Relaxed surfaces of TiMnGe (P-62m)

Miller indices refer to the conventional cell with roughly a = 6.4 Å, c = 3.5 Å. A slab's termination, or an adsorbate's site, needn't be the most stable one. Unless it was free, the lattice is the bulk crystal's, which may come from another functional.

A (10-11) slab (12 Ge, 12 Mn and 12 Ti atoms), relaxed in PBEsol with the first 14 atoms held:
36
Lattice="6.5712 0 0 3.2856 6.5346 0 0 0 25.6162" pbc="T T F"
Mn 5.717 0.29 10.874
Ge 6.571 6.461 11.079
Ti 3.925 2.368 11.546
Ge 6.571 2.368 11.546
Ge 3.286 4.809 12.012
Mn 5.717 4.446 12.217
Ti 1.323 0.372 12.672
Mn 1.708 3.157 12.944
Ti 7.894 5.942 13.216
Mn 5.717 1.869 13.671
Ge 3.286 1.505 13.877
Ti 3.925 3.947 14.343
Ge 6.571 3.947 14.343
Ge 3.286 6.388 14.809
Mn 4.898 6.446 7.74
Ti 1.348 2.506 7.927
Ge 6.548 4.712 8.009
Mn 8.881 5.145 8.358
Ge 6.187 0.817 8.532
Ti 3.632 0.653 8.734
Ge 3.498 3.207 8.971
Mn 5.775 2.891 9.457
Ti 4.586 5.44 9.786
Mn 1.657 1.553 10.049
Ti 7.907 4.363 10.316
Mn 5.718 6.034 15.113
Ti 1.38 1.988 15.527
Mn 8.252 4.728 15.797
Ti 4.628 1.01 16.031
Mn 5.837 3.567 16.516
Ge 3.495 3.179 16.891
Ti 4.073 5.687 17.053
Ge 6.641 5.715 17.366
Mn 2.275 1.212 17.47
Ge 6.467 1.484 17.751
Ti 7.815 3.588 17.914

A (0001) slab (12 Ge, 12 Mn and 12 Ti atoms), relaxed in PBEsol with the first 18 atoms held:
36
Lattice="6.5712 0 0 -3.2856 5.6908 0 0 0 25.9413" pbc="T T F"
Mn 1.708 0 10.562
Mn -0.854 1.479 10.562
Ge 3.286 1.897 10.562
Ge 0 3.794 10.562
Mn 2.432 4.211 10.562
Ge 0 0 12.168
Ti 3.925 0 12.168
Ti 1.323 2.292 12.168
Ti -1.962 3.399 12.168
Mn 1.708 0 13.774
Mn -0.854 1.479 13.774
Ge 3.286 1.897 13.774
Ge 0 3.794 13.774
Mn 2.432 4.211 13.774
Ge 0 0 15.38
Ti 3.925 0 15.38
Ti 1.323 2.292 15.38
Ti -1.962 3.399 15.38
Ge 3.286 1.897 7.124
Ge 0 3.794 7.124
Mn 1.923 0 7.593
Mn -0.962 1.666 7.593
Mn 2.324 4.025 7.593
Ge 0 0 8.893
Ti 3.913 0 8.896
Ti 1.329 2.302 8.896
Ti -1.957 3.389 8.896
Ge 3.286 1.897 17.017
Ge 0 3.794 17.017
Mn 1.62 0 17.124
Mn -0.81 1.403 17.124
Mn 2.475 4.288 17.124
Ti 4.065 0 18.478
Ti 1.253 2.171 18.478
Ti -2.032 3.52 18.478
Ge 0 0 18.995
